Relaxed surfaces of Sr3MnN3 (P63/m)

Miller indices refer to the conventional cell with roughly a = 7.7 Å, c = 5.3 Å. A slab's termination, or an adsorbate's site, needn't be the most stable one. Unless it was free, the lattice is the bulk crystal's, which may come from another functional.

A (0001) slab (4 Mn, 12 N and 12 Sr atoms, net moment 4 μB), relaxed in r2SCAN:
28
Lattice="7.6332 0 0 -3.8166 6.6106 0 0 0 23.3106" pbc="T T F"
Sr 2.36 0.545 7.728
Sr 5.981 1.771 7.728
Sr 3.109 4.294 7.728
N 0.767 2.926 7.789
Mn 0 4.407 7.819
N -1.666 4.483 7.789
N 0.899 5.812 7.789
N 2.79 0.782 10.291
N 5.561 2.025 10.291
Mn 3.817 2.204 10.271
N 3.099 3.804 10.291
Sr 0.711 2.395 10.377
Sr -2.098 4.797 10.377
Sr 1.387 6.029 10.377
Sr 2.43 0.582 12.934
Sr 5.915 1.813 12.934
Sr 3.106 4.216 12.934
N 0.717 2.807 13.019
Mn 0 4.407 13.039
N -1.744 4.586 13.019
N 1.027 5.828 13.019
N 2.918 0.799 15.521
N 5.483 2.128 15.521
Mn 3.817 2.204 15.492
N 3.049 3.684 15.521
Sr 0.708 2.316 15.583
Sr -2.164 4.84 15.583
Sr 1.457 6.065 15.583

A (10-11) slab (6 Mn, 18 N and 18 Sr atoms, net moment 8 μB), relaxed in r2SCAN:
42
Lattice="7.6332 0 0 3.8166 8.4565 0 0 0 27.566" pbc="T T F"
Sr 1.594 0.996 7.808
Sr 2.936 4.643 8.258
N 6.91 0.216 8.543
Sr 8.371 7.645 9.237
N 4.743 3.469 9.411
Mn 3.835 7.484 9.414
N 5.528 7.43 9.472
N 2.038 2.481 9.778
Mn 3.767 2.31 10.063
Sr 6.889 2.286 10.054
N 10.41 6.28 10.171
N 4.422 1.028 11.01
Sr 5.302 5.32 11.067
Sr 2.03 0.342 11.695
Sr 9.376 4.323 11.78
N 6.916 3.56 12.393
Sr 10.083 7.832 12.376
Sr 4.506 2.484 13.322
N 4.874 6.771 13.256
Mn 7.615 2.32 13.424
N 1.718 2.178 13.564
N 9.732 5.809 14.002
Mn 3.835 5.668 14.142
Sr 6.944 5.504 14.244
N 6.575 1.217 14.31
Sr 1.367 0.156 15.19
N 4.534 4.428 15.173
Sr 2.074 3.665 15.786
Sr 9.42 7.645 15.871
Sr 6.147 2.667 16.499
N 7.028 6.96 16.556
N 1.039 1.708 17.395
Sr 4.561 5.702 17.512
Mn 7.683 5.678 17.503
N 9.412 5.507 17.788
N 5.922 0.558 18.094
Mn 7.614 0.504 18.152
N 6.707 4.519 18.155
Sr 3.079 0.343 18.329
N 4.54 7.771 19.023
Sr 8.514 3.345 19.308
Sr 9.855 6.992 19.758

A (20-21) slab (8 Mn, 24 N and 24 Sr atoms, net moment 12 μB), relaxed in r2SCAN:
56
Lattice="7.6332 0 0 3.8166 12.4479 0 0 0 27.729" pbc="T T F"
Sr 1.571 2.516 7.882
N 6.896 1.95 8.796
N 1.82 4.323 9.467
Sr 5.731 7.828 9.475
Mn 3.581 4.394 9.584
Sr 6.679 4.369 9.629
N 4.289 5.949 9.565
Sr 4.522 1.167 9.683
Sr 10.45 10.455 9.887
Mn 7.626 1.064 9.982
N 1.674 0.996 10.054
Sr 9.489 6.735 10.436
N 4.391 3.379 10.836
N 6.578 0.184 11.108
N 4.843 9.524 11.084
N 7.015 6.425 11.294
Sr 2.008 3.021 11.732
N 9.777 9.019 12.051
Sr 5.306 11.925 12.174
Sr 4.571 5.656 12.319
Mn 3.807 8.857 12.32
Sr 6.993 8.775 12.434
Sr 6.214 2.374 12.648
Mn 7.661 5.544 12.694
N 1.751 5.41 12.891
Sr 9.377 11.38 13.236
N 4.523 8.027 13.632
N 6.588 4.792 13.831
N 1.046 1.592 13.898
N 6.927 10.806 14.097
Sr 9.706 7.452 14.493
N 5.882 0.975 14.838
Mn 7.606 0.841 15.035
Sr 1.419 4.01 15.081
Sr 4.457 10.058 15.295
Sr 3.062 0.728 15.41
Mn 7.643 9.976 15.409
Sr 6.144 6.908 15.555
N 9.306 9.813 15.678
Sr 5.625 3.364 15.997
N 4.435 12.408 16.435
N 8.689 6.201 16.621
N 6.607 9.308 16.645
N 3.242 3.006 16.893
Sr 9.594 12.098 17.293
Mn 7.641 5.32 17.747
N 5.959 5.389 17.675
Sr 8.634 8.377 17.842
Sr 3.111 5.217 18.046
Sr 0.955 2.015 18.1
Mn 4.052 1.991 18.145
N 3.345 0.435 18.164
N 5.813 2.062 18.262
Sr 5.719 11.004 18.254
N 8.371 4.435 18.933
Sr 6.062 3.868 19.847

A (10-12) slab (10 Mn, 30 N and 30 Sr atoms, net moment 16 μB), relaxed in r2SCAN:
70
Lattice="7.6332 0 0 0 14.2342 0 0 0 28.0813" pbc="T T F"
Sr 6.709 9.058 7.767
N 1.014 7.662 8.435
Sr 1.625 13.861 8.669
Sr 3.205 6.435 8.771
N 6.022 6.593 8.776
Mn 0.044 6.408 8.895
N 6.924 12.923 9.147
N 0.74 5 9.444
Sr 4.567 11.74 9.525
Mn 0.04 11.544 9.636
N 1.737 11.502 9.692
Sr 5.95 4.008 9.761
N 6.654 10.151 10.021
Sr 2.359 3.044 10.222
Sr 1.549 9.02 10.58
N 4.673 1.773 10.731
N 1.969 0.575 10.981
Mn 3.73 0.428 11.115
Sr 5.619 7.868 11.073
Sr 6.812 0.247 11.202
N 3.176 6.97 11.332
N 4.442 13.185 11.682
Mn 3.849 5.45 11.934
Sr 0.725 5.684 11.992
N 5.6 5.24 12.053
Sr 2.067 12.227 12.181
N 2.776 4.158 12.503
Sr 6.3 11.044 12.587
Sr 5.156 2.882 13.076
N 1.081 9.798 13.113
Sr 1.684 1.721 13.465
N 5.944 8.631 13.583
Sr 3.155 8.304 13.707
Mn 0.06 8.486 13.669
N 6.856 0.814 13.804
N 0.777 7.002 14.277
Mn 7.574 13.564 14.412
Sr 4.478 13.746 14.374
N 1.689 13.419 14.498
Sr 5.949 6.095 14.616
Sr 2.477 4.934 15.005
N 6.552 12.252 14.968
Sr 1.334 11.006 15.494
N 4.857 3.658 15.579
Sr 5.566 9.823 15.901
N 2.034 2.576 16.029
Sr 6.909 2.132 16.089
Mn 3.784 2.366 16.148
N 3.191 8.865 16.4
N 4.457 0.846 16.749
Sr 0.822 7.569 16.879
Mn 3.903 7.387 16.966
Sr 2.015 14.182 17.008
N 5.664 7.241 17.1
N 2.96 6.043 17.35
Sr 6.084 13.03 17.501
Sr 5.274 4.772 17.859
N 0.979 11.899 18.06
Sr 1.683 3.808 18.32
N 5.896 10.548 18.389
Mn 7.593 10.506 18.446
N 6.893 2.816 18.637
Sr 3.066 10.309 18.556
N 0.709 9.127 18.935
Mn 7.589 1.407 19.186
N 1.611 1.223 19.305
Sr 4.428 1.38 19.31
Sr 6.008 8.189 19.412
N 6.619 0.153 19.647
Sr 0.924 12.992 20.314
